Relaxed structures: BaSr2In3Sn3H3

In BaSr2In3Sn3H3, every In atom was replaced by Al, Sc, Ga or Tl. Each began in the structure of BaSr2In3Sn3H3, and the atoms and the lattice relaxed within its symmetry.

BaSr2In3Sn3H3 (R3), relaxed in r2SCAN (our DFT code):
{"group": "R3", "cell": {"a": 8.144, "c": 15.992}, "sites": [["Ba", "3a", 0, 0, 0.6662], ["H", "9b", 0.0041, 0.6577, 0.6433], ["In", "9b", 0.0033, 0.6625, 0.5231], ["Sn", "9b", 0.0074, 0.3367, 0.1407], ["Sr", "3a", 0, 0, 0.0013], ["Sr", "3a", 0, 0, 0.3317]]}

BaSr2In3Sn3H3 (R3), relaxed in PBEsol+D3(BJ) (VASP):
{"group": "R3", "cell": {"a": 8.027, "c": 14.926}, "sites": [["Ba", "3a", 0, 0, 0.6641], ["H", "9b", 0.0031, 0.659, 0.6506], ["In", "9b", 0.0035, 0.6628, 0.522], ["Sn", "9b", 0.0074, 0.3365, 0.1371], ["Sr", "3a", 0, 0, 0.3289], ["Sr", "3a", 0, 0, 0.9983]]}

BaSr2Al3Sn3H3 (R3), relaxed in PBEsol (our DFT code):
{"group": "R3", "cell": {"a": 7.805, "c": 15.116}, "sites": [["Al", "9b", 0.0023, 0.6638, 0.5225], ["Ba", "3a", 0, 0, 0.6655], ["H", "9b", 0.0034, 0.6598, 0.6377], ["Sn", "9b", 0.0054, 0.3352, 0.1482], ["Sr", "3a", 0, 0, 0.3311], ["Sr", "3a", 0, 0, 0.9987]]}

BaSr2Sc3Sn3H3 (R32), relaxed in PBEsol (our DFT code):
{"group": "R32", "cell": {"a": 8.52, "c": 13.27}, "sites": [["Ba", "3b", 0, 0, 0.5], ["H", "9e", 0, 0.6604, 0.5], ["Sc", "9d", 0, 0.6664, 0], ["Sn", "9d", 0, 0.3315, 0], ["Sr", "6c", 0, 0, 0.1657]]}

BaSr2Ga3Sn3H3 (R3), relaxed in PBEsol (our DFT code):
{"group": "R3", "cell": {"a": 7.724, "c": 15.27}, "sites": [["Ba", "3a", 0, 0, 0.6639], ["Ga", "9b", 0.003, 0.673, 0.8596], ["H", "9b", 0.0035, 0.6589, 0.6397], ["Sn", "9b", 0.007, 0.3356, 0.1459], ["Sr", "3a", 0, 0, 0.3264], ["Sr", "3a", 0, 0, 0.9947]]}

BaSr2Tl3Sn3H3 (R3), relaxed in PBEsol (our DFT code):
{"group": "R3", "cell": {"a": 8.168, "c": 15.605}, "sites": [["Ba", "3a", 0, 0, 0.6628], ["H", "9b", 0.0032, 0.657, 0.6528], ["Sn", "9b", 0.0096, 0.3376, 0.1355], ["Sr", "3a", 0, 0, 0.3257], ["Sr", "3a", 0, 0, 0.9967], ["Tl", "9b", 0.0046, 0.6761, 0.8568]]}

BaSr2Tl3Sn3H3 (R3), relaxed in PBEsol+D3(BJ) (VASP):
{"group": "R3", "cell": {"a": 8.091, "c": 15.07}, "sites": [["Ba", "3a", 0, 0, 0.6622], ["H", "9b", 0.0027, 0.6573, 0.6559], ["Sn", "9b", 0.0096, 0.3375, 0.1337], ["Sr", "3a", 0, 0, 0.3248], ["Sr", "3a", 0, 0, 0.9958], ["Tl", "9b", 0.0045, 0.6762, 0.8563]]}

BaSr2Ga3Sn3H3 (R3), held on the lattice of BaSr2In3Sn3H3, relaxed in r2SCAN (our DFT code):
{"group": "R3", "cell": {"a": 8.144, "c": 15.99}, "sites": [["Ba", "3a", 0, 0, 0.6657], ["Ga", "9b", 0.0024, 0.6638, 0.5273], ["H", "9b", 0.0047, 0.6597, 0.635], ["Sn", "9b", 0.0062, 0.3348, 0.1483], ["Sr", "3a", 0, 0, 0.3278], ["Sr", "3a", 0, 0, 0.9952]]}

BaSr2Ga3Sn3H3 (R3), held on the lattice of BaSr2In3Sn3H3, relaxed in PBEsol (our DFT code):
{"group": "R3", "cell": {"a": 8.092, "c": 15.448}, "sites": [["Ba", "3a", 0, 0, 0.6644], ["Ga", "9b", 0.0025, 0.6641, 0.5264], ["H", "9b", 0.0044, 0.6605, 0.6388], ["Sn", "9b", 0.006, 0.3348, 0.1464], ["Sr", "3a", 0, 0, 0.3269], ["Sr", "3a", 0, 0, 0.9943]]}
